Relaxed surfaces of NaTa2N3 (P63/mmc)

Miller indices refer to the conventional cell with roughly a = 3.0 Å, c = 17.6 Å. A slab's termination, or an adsorbate's site, needn't be the most stable one. Unless it was free, the lattice is the bulk crystal's, which may come from another functional.

A (0001) slab (12 N, 4 Na and 8 Ta atoms), relaxed in r2SCAN:
24
Lattice="3.021 0 0 0 5.2325 0 0 0 32.1792" pbc="T T F"
Na 0 0.003 7.598
N 0 1.718 9.204
N 1.51 4.377 9.169
Ta 1.51 0.883 10.309
Ta 0 3.471 10.276
N 0 1.751 11.783
N 1.51 4.354 11.758
Ta 1.51 0.871 13.243
Ta 0 3.49 13.231
N 0 1.747 14.371
N 1.51 4.358 14.364
Na 1.51 2.619 16.089
Na 0 5.23 16.09
N 1.51 0.869 17.808
N 0 3.491 17.815
Ta 0 1.745 18.936
Ta 1.51 4.359 18.948
N 1.51 0.866 20.396
N 0 3.495 20.421
Ta 0 1.733 21.87
Ta 1.51 4.378 21.903
N 1.51 0.898 22.975
N 0 3.472 23.01
Na 1.51 2.613 24.582

A (0001) slab (6 N, 2 Na and 4 Ta atoms, net moment 0.2 μB), relaxed in r2SCAN with the first 5 atoms held:
12
Lattice="3.021 0 0 -1.5105 2.6163 0 0 0 30.4581" pbc="T T F"
N 0 1.744 11.77
Ta 1.51 0.872 13.238
N 0 1.744 14.368
Na 0 0 16.09
N 1.51 0.872 17.811
Na 0 0 7.577
N 0 1.744 9.145
Ta 1.51 0.872 10.318
Ta 0 1.744 18.941
N 1.51 0.872 20.399
Ta 0 1.744 21.929
N 1.51 0.872 22.923

A (10-14) slab (30 N, 10 Na and 20 Ta atoms), relaxed in r2SCAN:
60
Lattice="3.021 0 0 0 20.2012 0 0 0 25.3432" pbc="T T F"
N 0 17.24 7.298
N 0 10.045 7.688
Ta 1.51 11.518 7.671
N 1.51 2.262 7.852
Na 0 4.742 7.884
N 1.51 6.817 7.927
Na 0 14.97 7.919
Ta 0 8.027 8.232
Ta 0 1.214 8.404
Ta 1.51 17.756 8.358
N 0 12.555 8.485
N 0 19.328 9.078
N 1.51 16.184 9.609
N 1.51 8.786 9.809
Ta 0 10.474 9.896
N 0 1.4 10.312
N 0 5.233 10.311
Ta 1.51 6.659 10.347
Na 1.51 13.533 10.308
Na 1.51 3.329 10.373
Ta 1.51 20.047 10.636
N 1.51 11.075 11.126
Ta 0 16.494 11.111
N 1.51 18.031 11.486
N 0 7.431 11.868
N 0 14.64 11.876
Ta 1.51 9.085 11.996
Ta 0 5.313 12.452
N 1.51 0.094 12.627
Na 0 1.969 12.672
N 1.51 3.843 12.716
Na 0 12.069 12.672
Ta 0 18.825 12.892
Ta 1.51 15.053 13.347
N 0 9.499 13.468
N 0 16.707 13.475
N 1.51 6.107 13.857
Ta 0 7.645 14.232
N 1.51 13.063 14.218
Ta 1.51 4.091 14.707
Na 1.51 0.608 14.97
N 0 2.537 15.031
Na 1.51 10.605 15.036
Ta 1.51 17.48 14.996
N 0 18.906 15.033
Ta 0 13.664 15.447
N 1.51 15.353 15.534
N 1.51 7.955 15.734
N 0 4.81 16.265
Ta 0 2.723 16.939
N 0 11.583 16.858
Ta 1.51 6.382 16.985
Ta 0 16.111 17.111
Na 0 9.168 17.425
N 1.51 17.321 17.416
N 1.51 1.676 17.492
Na 0 19.396 17.46
Ta 1.51 12.621 17.672
N 0 14.093 17.655
N 0 6.898 18.045
